Relaxed structures: Pm-3m ScAl3(111) on Fm-3m CoSi2(111)

3 cells of ScAl3(111) on 7 of CoSi2(111), with [1-21] along [2-31]; the film is strained by −0.6% and −0.6% in the plane and +0.5% along its normal. The learned potential PET-MAD placed the film on the substrate, for up to three pairs of terminations. DFT then relaxed up to 6 Å on each side of the interface, with the rest of the substrate held and the rest of the film rigid, and the same atoms of each slab alone.

The interface (45 Al, 28 Co, 15 Sc and 56 Si atoms), relaxed in r2SCAN+rVV10:
144
Lattice="-1.8766 9.7513 0 -7.5065 -6.5009 0 0 0 35.84" pbc="T T F"
Si -7.512 -4.333 6.922
Si -5.635 -1.082 6.922
Si -1.882 -1.083 6.922
Si -7.512 2.168 6.922
Si -3.759 2.168 6.922
Si -5.635 5.418 6.922
Si -1.882 5.418 6.922
Co -5.634 -3.252 7.54
Co -7.511 -0.002 7.54
Co -3.757 -0.002 7.54
Co -0.004 -0.002 7.54
Co -5.634 3.248 7.54
Co -1.881 3.248 7.54
Co -3.757 6.499 7.54
Si -7.51 -2.167 8.316
Si -3.757 -2.167 8.316
Si -5.634 1.083 8.316
Si -1.881 1.083 8.316
Si -7.51 4.333 8.316
Si -3.757 4.333 8.316
Si -1.881 7.584 8.316
Si -5.633 -3.249 9.84
Si -7.509 0.002 9.84
Si -3.756 0.001 9.84
Si -0.003 0.001 9.84
Si -5.633 3.252 9.84
Si -1.879 3.252 9.84
Si -3.756 6.502 9.84
Co -7.513 -2.167 10.613
Co -3.76 -2.167 10.613
Co -5.637 1.084 10.613
Co -1.883 1.084 10.613
Co -7.513 4.334 10.613
Co -3.76 4.334 10.613
Co -1.883 7.585 10.613
Si -7.51 -4.333 11.38
Si -5.633 -1.083 11.38
Si -1.88 -1.083 11.38
Si -7.51 2.168 11.38
Si -3.757 2.168 11.38
Si -5.633 5.418 11.38
Si -1.88 5.418 11.38
Si -7.488 -2.175 12.904
Si -3.764 -2.161 12.903
Si -5.635 1.087 12.919
Si -1.881 1.108 12.902
Si -7.528 4.323 12.903
Si -3.753 4.327 12.906
Si -1.867 7.591 12.905
Co -7.51 -4.33 13.704
Co -5.63 -1.083 13.706
Co -1.877 -1.051 13.663
Co -7.512 2.168 13.709
Co -3.755 2.173 13.705
Co -5.657 5.4 13.665
Co -1.847 5.409 13.671
Si -3.761 6.507 14.288
Si -5.633 -3.252 14.453
Si -7.504 0.007 14.468
Si -3.753 0.008 14.457
Si -0.007 0.009 14.458
Si -5.633 3.252 14.466
Si -1.877 3.259 14.457
Si -1.886 -1.058 15.91
Si -5.642 5.4 15.912
Si -1.847 5.421 15.919
Si -7.507 -4.33 15.96
Si -5.627 -1.118 15.961
Si -7.541 2.185 15.965
Si -3.725 2.196 15.959
Co -3.752 6.502 16.495
Co -7.502 -6.48 16.839
Co -5.649 -3.25 16.832
Co -3.767 -0.017 16.836
Co -1.869 3.239 16.838
Co -7.515 0.027 16.864
Co -5.609 3.25 16.859
Si -5.625 1.083 17.115
Si -3.662 -2.265 17.33
Si -7.538 -2.159 17.334
Si -1.872 1.053 17.331
Si -7.487 4.361 17.332
Si -3.717 4.469 17.341
Si -2.014 7.558 17.338
Sc -7.509 -4.328 19.159
Al -4.703 -3.704 19.283
Al -0.857 -0.567 19.293
Al -1.945 4.289 19.288
Al -3.663 -0.945 19.432
Al -8.374 0.41 19.437
Al -4.853 3.816 19.438
Sc -3.754 6.51 19.417
Al -6.53 -1.599 19.521
Al -2.85 1.668 19.524
Al -7.508 3.21 19.52
Sc -5.629 1.092 19.64
Al -5.958 -4.845 21.761
Al -7.815 -2.738 21.775
Sc -4.991 -2.139 21.794
Al -2.171 -1.622 21.786
Al -1.212 1.104 21.766
Sc -8.744 2.156 21.795
Sc -3.146 3.262 21.803
Al -5.006 5.444 21.789
Al -2.189 5.952 21.786
Al -6.892 -0.011 21.864
Al -4.036 0.548 21.857
Al -5.948 2.738 21.864
Al -7.185 -5.95 24.171
Al -6.247 -3.241 24.177
Al -3.437 -2.701 24.175
Sc -8.124 -1.076 24.174
Al -5.308 -0.532 24.171
Sc -2.494 0.007 24.174
Al -7.19 1.632 24.175
Al -4.37 2.176 24.177
Al -1.56 2.716 24.175
Sc -6.248 4.341 24.174
Al -3.432 4.885 24.171
Al -2.493 7.594 24.177
Sc -7.499 -4.323 26.494
Sc -5.622 1.094 26.494
Sc -3.746 6.512 26.494
Al -4.682 -3.793 26.56
Al -6.572 -1.612 26.561
Al -3.739 -1.067 26.56
Al -0.942 -0.528 26.561
Al -8.435 0.541 26.56
Al -2.805 1.625 26.56
Al -7.492 3.267 26.56
Al -4.695 3.806 26.561
Al -1.862 4.35 26.56
Sc -4.999 -2.153 28.882
Sc -8.752 2.181 28.882
Sc -3.122 3.264 28.882
Al -5.915 -4.873 28.967
Al -7.817 -2.678 28.968
Al -2.188 -1.595 28.968
Al -6.892 -0.001 28.969
Al -4.038 0.545 28.967
Al -1.262 1.083 28.969
Al -5.941 2.739 28.968
Al -5.015 5.417 28.969
Al -2.161 5.962 28.967

The strained slab of Pm-3m ScAl3(111) alone (45 Al and 15 Sc atoms), relaxed in r2SCAN+rVV10:
60
Lattice="-1.8766 9.7513 0 -7.5065 -6.5009 0 0 0 23.04" pbc="T T F"
Al -4.704 -3.817 6.676
Al -6.599 -1.624 6.663
Al -3.754 -1.074 6.676
Al -0.969 -0.541 6.663
Al -8.457 0.517 6.676
Al -2.827 1.6 6.676
Al -7.507 3.26 6.676
Al -4.723 3.793 6.663
Al -1.877 4.344 6.676
Sc -7.522 -4.338 6.829
Sc -5.645 1.079 6.829
Sc -3.769 6.496 6.829
Al -5.941 -4.887 9.125
Al -7.833 -2.693 9.132
Al -2.203 -1.61 9.131
Al -6.908 -0.023 9.13
Al -4.064 0.531 9.125
Al -1.278 1.06 9.131
Al -5.956 2.724 9.131
Al -5.032 5.394 9.131
Al -2.187 5.948 9.125
Sc -5.016 -2.173 9.188
Sc -8.77 2.161 9.188
Sc -3.14 3.244 9.188
Al -7.204 -5.964 11.517
Al -6.265 -3.255 11.522
Al -3.455 -2.716 11.521
Sc -8.143 -1.091 11.519
Al -5.327 -0.547 11.517
Sc -2.513 -0.007 11.519
Al -7.209 1.618 11.521
Al -4.389 2.162 11.522
Al -1.579 2.702 11.521
Sc -6.266 4.327 11.519
Al -3.451 4.871 11.517
Al -2.512 7.58 11.522
Sc -7.518 -4.338 13.839
Sc -5.641 1.08 13.839
Sc -3.764 6.497 13.839
Al -4.7 -3.807 13.905
Al -6.591 -1.626 13.906
Al -3.758 -1.081 13.905
Al -0.961 -0.543 13.906
Al -8.454 0.527 13.905
Al -2.824 1.61 13.905
Al -7.511 3.252 13.905
Al -4.714 3.791 13.906
Al -1.881 4.336 13.905
Sc -5.018 -2.167 16.228
Sc -8.771 2.166 16.228
Sc -3.141 3.25 16.228
Al -5.933 -4.887 16.313
Al -7.836 -2.693 16.314
Al -2.206 -1.609 16.314
Al -6.91 -0.015 16.315
Al -4.057 0.53 16.313
Al -1.28 1.068 16.315
Al -5.96 2.725 16.314
Al -5.034 5.402 16.315
Al -2.18 5.948 16.313
